Relaxed structures: ZnSbI

In ZnSbI, one Zn atom in 10 was replaced by Ag or In. All runs used one cell of 30 atoms, in which the atoms and the lattice relaxed.

ZnSbI (C2/c), relaxed in r2SCAN+D3(BJ) (our DFT code):
{"group": "C2/c", "cell": {"a": 4.592, "b": 21.223, "c": 4.163, "beta": 90.05}, "sites": [["I", "4e", 0, 0.1817, 0.25], ["Sb", "4e", 0, 0.4554, 0.25], ["Zn", "4e", 0, 0.1039, 0.75]]}

ZnSbI (C2/c), relaxed in rVV10 (our DFT code):
{"group": "C2/c", "cell": {"a": 4.672, "b": 21.002, "c": 4.256, "beta": 90.08}, "sites": [["I", "4e", 0, 0.1866, 0.25], ["Sb", "4e", 0, 0.4541, 0.25], ["Zn", "4e", 0, 0.1067, 0.75]]}

ZnSbI (C2/c), relaxed in r2SCAN+rVV10 (our DFT code):
{"group": "C2/c", "cell": {"a": 4.592, "b": 21.135, "c": 4.163, "beta": 90.05}, "sites": [["I", "4e", 0, 0.1824, 0.25], ["Sb", "4e", 0, 0.4552, 0.25], ["Zn", "4e", 0, 0.1043, 0.75]]}

ZnSbI (C2/c), relaxed in HSE06+D3(BJ) (our DFT code):
{"group": "C2/c", "cell": {"a": 4.557, "b": 20.668, "c": 4.13, "beta": 90.01}, "sites": [["I", "4e", 0, 0.1859, 0.25], ["Sb", "4e", 0, 0.4549, 0.25], ["Zn", "4e", 0, 0.1063, 0.75]]}

ZnSbI (C2/c), relaxed in LDA (SIESTA):
{"group": "C2/c", "cell": {"a": 4.59, "b": 20.343, "c": 4.149, "beta": 90.1}, "sites": [["I", "4e", 0, 0.188, 0.75], ["Sb", "4e", 0, 0.4532, 0.75], ["Zn", "4e", 0, 0.1069, 0.25]]}

Ag substituting for Zn in ZnSbI (C2/c), 1 in 10, relaxed in r2SCAN+D3(BJ) (our DFT code):
30
Lattice="4.5153 -8.3496 -0.0032 9.0903 4.2074 -0.0065 2.2653 -4.1748 10.7425" pbc="T T T"
Sb 6.811 -5.202 0.914
Sb 11.334 -5.194 0.942
Sb 2.251 -1.044 0.918
Sb 6.85 -1.023 0.9
Sb 11.302 -1.016 0.897
Zn 4.512 -5.2 2.165
Zn 4.551 -1.046 2.165
Zn 9.073 -5.189 2.289
Zn 13.596 -5.199 2.286
Ag 9.077 -1.019 2.414
I 9.067 -7.352 3.836
I 4.514 -7.243 3.839
I 4.533 -3.123 3.81
I 9.051 -3.282 4.04
I 9.106 1.243 4.04
I 6.801 -1.029 6.82
I 11.359 -1.01 6.817
I 6.788 -9.387 6.852
I 6.797 -5.208 6.852
I 11.338 -5.194 6.881
Zn 6.794 -7.298 8.466
Zn 11.341 -7.309 8.475
Zn 2.268 -3.142 8.474
Zn 6.805 -3.104 8.471
Zn 11.337 -3.079 8.475
Sb 4.529 -7.309 9.793
Sb 9.061 -7.287 9.789
Sb 13.608 -7.292 9.789
Sb 4.537 -3.123 9.786
Sb 9.072 -3.096 9.792

Ag substituting for Zn in ZnSbI (C2/c), 1 in 10, relaxed in rVV10 (our DFT code):
30
Lattice="4.5972 -8.5358 -0.0033 9.2492 4.298 -0.0066 2.3062 -4.2679 10.631" pbc="T T T"
Sb 6.934 -5.32 0.935
Sb 2.289 -1.067 0.939
Sb 6.989 -1.046 0.919
Sb 11.483 -1.043 0.916
Sb 11.535 -5.312 0.951
Zn 4.583 -5.321 2.19
Zn 4.642 -1.066 2.19
Zn 9.24 -5.311 2.325
Zn 13.831 -5.314 2.322
Ag 9.237 -1.044 2.486
I 9.233 -7.513 3.902
I 4.592 -7.41 3.905
I 4.614 -3.193 3.867
I 9.221 -3.352 4.096
I 9.256 1.263 4.096
I 6.928 -1.058 6.639
I 11.552 -1.031 6.636
I 6.936 -9.591 6.678
I 6.892 -5.332 6.678
I 11.539 -5.312 6.718
Zn 6.915 -7.461 8.324
Zn 11.543 -7.482 8.329
Zn 2.313 -3.208 8.322
Zn 6.921 -3.178 8.318
Zn 11.537 -3.142 8.329
Sb 4.61 -7.471 9.667
Sb 9.223 -7.451 9.664
Sb 13.852 -7.454 9.656
Sb 4.618 -3.193 9.66
Sb 9.23 -3.17 9.66

Ag substituting for Zn in ZnSbI (C2/c), 1 in 10, relaxed in r2SCAN+rVV10 (our DFT code):
30
Lattice="4.5141 -8.3493 -0.0032 9.0894 4.208 -0.0065 2.2647 -4.1746 10.6975" pbc="T T T"
Sb 6.808 -5.202 0.916
Sb 11.332 -5.193 0.943
Sb 2.252 -1.043 0.92
Sb 6.851 -1.022 0.901
Sb 11.299 -1.016 0.898
Zn 4.509 -5.201 2.166
Zn 4.553 -1.044 2.166
Zn 9.071 -5.187 2.289
Zn 13.595 -5.199 2.285
Ag 9.076 -1.019 2.413
I 9.067 -7.349 3.838
I 4.511 -7.245 3.841
I 4.532 -3.123 3.812
I 9.049 -3.278 4.038
I 9.105 1.24 4.038
I 6.79 -9.386 6.808
I 6.793 -5.209 6.808
I 11.336 -5.193 6.838
I 6.802 -1.029 6.773
I 11.356 -1.009 6.769
Zn 6.793 -7.297 8.423
Zn 11.339 -7.31 8.43
Zn 2.267 -3.142 8.428
Zn 6.804 -3.103 8.425
Zn 11.336 -3.076 8.43
Sb 4.528 -7.308 9.748
Sb 9.059 -7.286 9.744
Sb 13.606 -7.292 9.743
Sb 4.536 -3.123 9.741
Sb 9.071 -3.095 9.746

Ag substituting for Zn in ZnSbI (C2/c), 1 in 10, relaxed in HSE06+D3(BJ) (our DFT code):
30
Lattice="4.4909 -8.2956 -0.0032 8.972 4.1427 -0.0064 2.253 -4.1478 10.5035" pbc="T T T"
Sb 6.757 -5.175 0.899
Sb 11.221 -5.189 0.918
Sb 2.222 -1.049 0.902
Sb 6.78 -1.037 0.894
Sb 11.17 -1.045 0.891
Zn 4.475 -5.168 2.168
Zn 4.505 -1.056 2.168
Zn 8.988 -5.171 2.294
Zn 13.455 -5.206 2.291
Ag 8.976 -1.041 2.427
I 8.983 -7.318 3.83
I 4.49 -7.202 3.834
I 4.491 -3.112 3.817
I 8.97 -3.276 4.036
I 8.984 1.194 4.036
I 6.769 -9.325 6.616
I 6.709 -5.195 6.616
I 11.225 -5.189 6.646
I 6.732 -1.044 6.582
I 11.226 -1.038 6.579
Zn 6.74 -7.26 8.236
Zn 11.241 -7.287 8.232
Zn 2.257 -3.119 8.222
Zn 6.732 -3.105 8.218
Zn 11.211 -3.09 8.232
Sb 4.493 -7.268 9.563
Sb 8.988 -7.251 9.559
Sb 13.486 -7.27 9.566
Sb 4.495 -3.112 9.571
Sb 8.967 -3.107 9.569

Ag substituting for Zn in ZnSbI (C2/c), 1 in 10, relaxed in LDA (SIESTA):
30
Lattice="4.5113 -8.3238 -0.0032 9.082 4.1942 -0.0065 2.263 -4.1619 10.2816" pbc="T T T"
Sb 6.794 -5.188 0.928
Sb 11.323 -5.178 0.944
Sb 2.26 -1.039 0.931
Sb 6.862 -1.015 0.912
Sb 11.274 -1.017 0.908
Zn 4.489 -5.192 2.135
Zn 4.566 -1.035 2.135
Zn 9.062 -5.173 2.246
Zn 13.587 -5.183 2.243
Ag 9.069 -1.016 2.396
I 9.063 -7.315 3.809
I 4.506 -7.235 3.812
I 4.529 -3.113 3.778
I 9.041 -3.246 3.984
I 9.099 1.214 3.984
I 6.812 -9.354 6.428
I 6.761 -5.196 6.428
I 6.803 -1.028 6.384
I 11.341 -1.004 6.38
I 11.327 -5.178 6.463
Zn 6.788 -7.275 8.047
Zn 11.328 -7.297 8.046
Zn 2.267 -3.134 8.042
Zn 6.797 -3.092 8.039
Zn 11.33 -3.059 8.046
Sb 4.524 -7.287 9.333
Sb 9.053 -7.264 9.33
Sb 13.595 -7.269 9.32
Sb 4.533 -3.113 9.323
Sb 9.064 -3.087 9.324

In substituting for Zn in ZnSbI (C2/c), 1 in 10, relaxed in r2SCAN+D3(BJ) (our DFT code) (doubtful: the k-mesh, or the interpolation on it, may be too coarse):
30
Lattice="4.6919 -8.3799 -0.0034 9.3901 4.1936 -0.0067 2.3535 -4.19 10.514" pbc="T T T"
Sb 7.125 -5.227 0.92
Sb 11.735 -5.235 0.937
Sb 2.264 -1.056 0.924
Sb 6.781 -1.048 0.869
Sb 11.997 -1.042 0.866
In 9.39 -1.045 2.024
Zn 9.428 -5.259 2.162
Zn 4.874 -5.223 2.226
Zn 14.045 -5.211 2.159
Zn 4.516 -1.06 2.226
I 4.701 -7.325 3.831
I 9.383 -7.338 3.828
I 9.394 -3.217 3.912
I 4.696 -3.142 3.865
I 9.389 1.127 3.912
I 7.007 -9.438 6.677
I 7.081 -5.225 6.677
I 11.739 -5.235 6.682
I 11.779 -1.076 6.718
I 7.008 -1.013 6.721
Zn 7.045 -7.332 8.308
Zn 2.373 -3.147 8.337
Zn 7.026 -3.136 8.334
Zn 11.748 -7.286 8.373
Zn 11.733 -3.184 8.373
Sb 14.117 -7.354 9.536
Sb 4.714 -7.318 9.531
Sb 9.379 -7.345 9.527
Sb 9.366 -3.115 9.539
Sb 4.7 -3.142 9.567

In substituting for Zn in ZnSbI (C2/c), 1 in 10, relaxed in rVV10 (our DFT code) (doubtful: the k-mesh, or the interpolation on it, may be too coarse):
30
Lattice="4.7751 -8.5598 -0.0034 9.5637 4.2876 -0.0068 2.395 -4.2799 10.4068" pbc="T T T"
Sb 7.256 -5.338 0.936
Sb 2.302 -1.078 0.94
Sb 6.903 -1.067 0.89
Sb 12.219 -1.061 0.886
Sb 11.949 -5.344 0.953
In 9.562 -1.064 2.069
Zn 9.601 -5.366 2.204
Zn 14.297 -5.322 2.201
Zn 4.971 -5.334 2.27
Zn 4.589 -1.082 2.27
I 4.772 -7.481 3.898
I 9.566 -7.495 3.895
I 4.781 -3.208 3.935
I 9.557 -3.287 3.986
I 9.57 1.159 3.986
I 7.148 -9.636 6.502
I 7.193 -5.34 6.502
I 11.953 -5.344 6.511
I 11.988 -1.096 6.54
I 7.142 -1.032 6.543
Zn 7.172 -7.488 8.162
Zn 11.964 -7.441 8.229
Zn 2.417 -3.216 8.184
Zn 7.151 -3.2 8.181
Zn 11.943 -3.247 8.229
Sb 4.797 -7.478 9.401
Sb 9.549 -7.498 9.397
Sb 14.378 -7.507 9.405
Sb 4.785 -3.208 9.435
Sb 9.531 -3.181 9.409

In substituting for Zn in ZnSbI (C2/c), 1 in 10, relaxed in r2SCAN+rVV10 (our DFT code) (doubtful: the k-mesh, or the interpolation on it, may be too coarse):
30
Lattice="4.6932 -8.378 -0.0034 9.3927 4.1926 -0.0067 2.3541 -4.189 10.4641" pbc="T T T"
Sb 7.127 -5.225 0.923
Sb 11.738 -5.234 0.938
Sb 2.264 -1.056 0.926
Sb 6.78 -1.048 0.87
Sb 12.004 -1.041 0.866
In 9.393 -1.045 2.011
Zn 9.431 -5.255 2.162
Zn 4.877 -5.221 2.228
Zn 14.048 -5.212 2.158
Zn 4.515 -1.06 2.228
I 4.701 -7.325 3.831
I 9.388 -7.335 3.828
I 9.396 -3.21 3.907
I 4.698 -3.141 3.867
I 9.392 1.121 3.907
I 7.008 -9.436 6.627
I 7.084 -5.224 6.627
I 11.742 -5.234 6.633
I 11.784 -1.077 6.669
I 7.008 -1.012 6.673
Zn 7.047 -7.33 8.259
Zn 11.752 -7.283 8.327
Zn 11.735 -3.184 8.327
Zn 2.375 -3.147 8.288
Zn 7.027 -3.135 8.285
Sb 14.122 -7.353 9.485
Sb 4.715 -7.316 9.479
Sb 9.381 -7.344 9.476
Sb 4.702 -3.141 9.517
Sb 9.367 -3.114 9.488

In substituting for Zn in ZnSbI (C2/c), 1 in 10, relaxed in HSE06+D3(BJ) (our DFT code):
30
Lattice="4.7426 -8.2662 -0.0034 9.4479 4.1122 -0.0068 2.3785 -4.1331 10.1032" pbc="T T T"
Sb 7.236 -5.154 0.901
Sb 11.829 -5.182 0.912
Sb 2.231 -1.056 0.905
Sb 6.755 -1.059 0.904
Sb 12.16 -1.038 0.9
In 9.458 -1.049 1.745
Zn 9.535 -5.172 2.122
Zn 14.125 -5.192 2.119
Zn 5.006 -5.141 2.197
Zn 4.464 -1.069 2.197
I 4.754 -7.235 3.773
I 9.46 -7.241 3.77
I 4.736 -3.105 3.846
I 9.464 -3.102 3.769
I 9.456 1.004 3.769
I 7.056 -9.317 6.309
I 7.162 -5.16 6.309
I 11.833 -5.182 6.308
I 11.861 -1.122 6.417
I 7.063 -0.976 6.42
Zn 7.11 -7.238 7.95
Zn 2.406 -3.101 7.977
Zn 7.072 -3.109 7.974
Zn 11.861 -7.139 8.078
Zn 11.807 -3.225 8.078
Sb 4.769 -7.245 9.135
Sb 9.453 -7.231 9.131
Sb 14.261 -7.241 9.154
Sb 4.74 -3.105 9.168
Sb 9.409 -3.123 9.157

In substituting for Zn in ZnSbI (C2/c), 1 in 10, relaxed in LDA (SIESTA) (doubtful: the k-mesh, or the interpolation on it, may be too coarse):
30
Lattice="4.6897 -8.3405 -0.0034 9.3923 4.1776 -0.0067 2.352 -4.1703 10.0662" pbc="T T T"
Sb 7.127 -5.197 0.931
Sb 11.735 -5.207 0.946
Sb 2.261 -1.055 0.935
Sb 6.774 -1.039 0.87
Sb 12.006 -1.035 0.867
In 9.391 -1.037 1.964
Zn 9.429 -5.218 2.142
Zn 14.042 -5.196 2.138
Zn 4.875 -5.196 2.205
Zn 4.514 -1.056 2.205
I 4.69 -7.296 3.801
I 9.391 -7.297 3.798
I 4.696 -3.126 3.846
I 9.391 -3.183 3.872
I 9.393 1.109 3.872
I 7.004 -9.393 6.26
I 7.081 -5.199 6.26
I 11.738 -5.207 6.262
I 11.79 -1.072 6.306
I 6.997 -1.002 6.31
Zn 7.043 -7.296 7.89
Zn 2.378 -3.132 7.919
Zn 7.019 -3.12 7.916
Zn 11.749 -7.243 7.961
Zn 11.73 -3.171 7.961
Sb 4.711 -7.282 9.069
Sb 9.378 -7.31 9.066
Sb 14.12 -7.322 9.075
Sb 4.699 -3.126 9.118
Sb 9.361 -3.093 9.078
